Relaxed structures: Nb6Cr

Biaxial strain was applied to Nb6Cr in the (010) plane. Positive strain is tensile. The atoms and the rest of the lattice relaxed, so that the only stress is the imposed one.

Nb6Cr (C2/m), +1% biaxial strain in the (010) plane, relaxed in r2SCAN (VASP):
{"group": "C2/m", "cell": {"a": 10.34, "b": 3.195, "c": 7.381, "beta": 99.18}, "sites": [["Cr", "2a", 0, 0, 0], ["Nb", "4i", 0.0685, 0.5, 0.7271], ["Nb", "4i", 0.144, 0, 0.4311], ["Nb", "4i", 0.2023, 0.5, 0.1351]]}

Nb6Cr (C2/m), +1% biaxial strain in the (010) plane, relaxed in PBEsol (VASP):
{"group": "C2/m", "cell": {"a": 10.271, "b": 3.17, "c": 7.277, "beta": 98.56}, "sites": [["Cr", "2a", 0, 0, 0], ["Nb", "4i", 0.0685, 0.5, 0.7263], ["Nb", "4i", 0.1437, 0, 0.4298], ["Nb", "4i", 0.2049, 0.5, 0.1361]]}

Nb6Cr (C2/m), +2% biaxial strain in the (010) plane, relaxed in r2SCAN (VASP):
{"group": "C2/m", "cell": {"a": 10.442, "b": 3.157, "c": 7.454, "beta": 99.18}, "sites": [["Cr", "2a", 0, 0, 0], ["Nb", "4i", 0.0687, 0.5, 0.7278], ["Nb", "4i", 0.1438, 0, 0.4309], ["Nb", "4i", 0.202, 0.5, 0.1351]]}

Nb6Cr (C2/m), +2% biaxial strain in the (010) plane, relaxed in PBEsol (VASP):
{"group": "C2/m", "cell": {"a": 10.372, "b": 3.136, "c": 7.349, "beta": 98.56}, "sites": [["Cr", "2a", 0, 0, 0], ["Nb", "4i", 0.0688, 0.5, 0.7268], ["Nb", "4i", 0.1436, 0, 0.4297], ["Nb", "4i", 0.2044, 0.5, 0.1361]]}

Nb6Cr (C2/m), +3% biaxial strain in the (010) plane, relaxed in r2SCAN (VASP):
{"group": "C2/m", "cell": {"a": 10.545, "b": 3.126, "c": 7.527, "beta": 99.18}, "sites": [["Cr", "2a", 0, 0, 0], ["Nb", "4i", 0.069, 0.5, 0.7287], ["Nb", "4i", 0.1434, 0, 0.4308], ["Nb", "4i", 0.2016, 0.5, 0.135]]}

Nb6Cr (C2/m), +3% biaxial strain in the (010) plane, relaxed in PBEsol (VASP):
{"group": "C2/m", "cell": {"a": 10.474, "b": 3.107, "c": 7.421, "beta": 98.56}, "sites": [["Cr", "2a", 0, 0, 0], ["Nb", "4i", 0.069, 0.5, 0.7274], ["Nb", "4i", 0.1433, 0, 0.4298], ["Nb", "4i", 0.2039, 0.5, 0.136]]}

Nb6Cr (C2/m), +3% biaxial strain in the (010) plane, other dimensions held, relaxed in r2SCAN (VASP):
{"group": "C2/m", "cell": {"a": 10.545, "b": 3.232, "c": 7.527, "beta": 99.18}, "sites": [["Cr", "2a", 0, 0, 0], ["Nb", "4i", 0.0683, 0.5, 0.7281], ["Nb", "4i", 0.1441, 0, 0.4312], ["Nb", "4i", 0.2013, 0.5, 0.1346]]}

Nb6Cr (C2/m), +3% biaxial strain in the (010) plane, other dimensions held, relaxed in PBEsol (VASP):
{"group": "C2/m", "cell": {"a": 10.474, "b": 3.207, "c": 7.421, "beta": 98.56}, "sites": [["Cr", "2a", 0, 0, 0], ["Nb", "4i", 0.0684, 0.5, 0.7271], ["Nb", "4i", 0.1438, 0, 0.4298], ["Nb", "4i", 0.2042, 0.5, 0.1358]]}
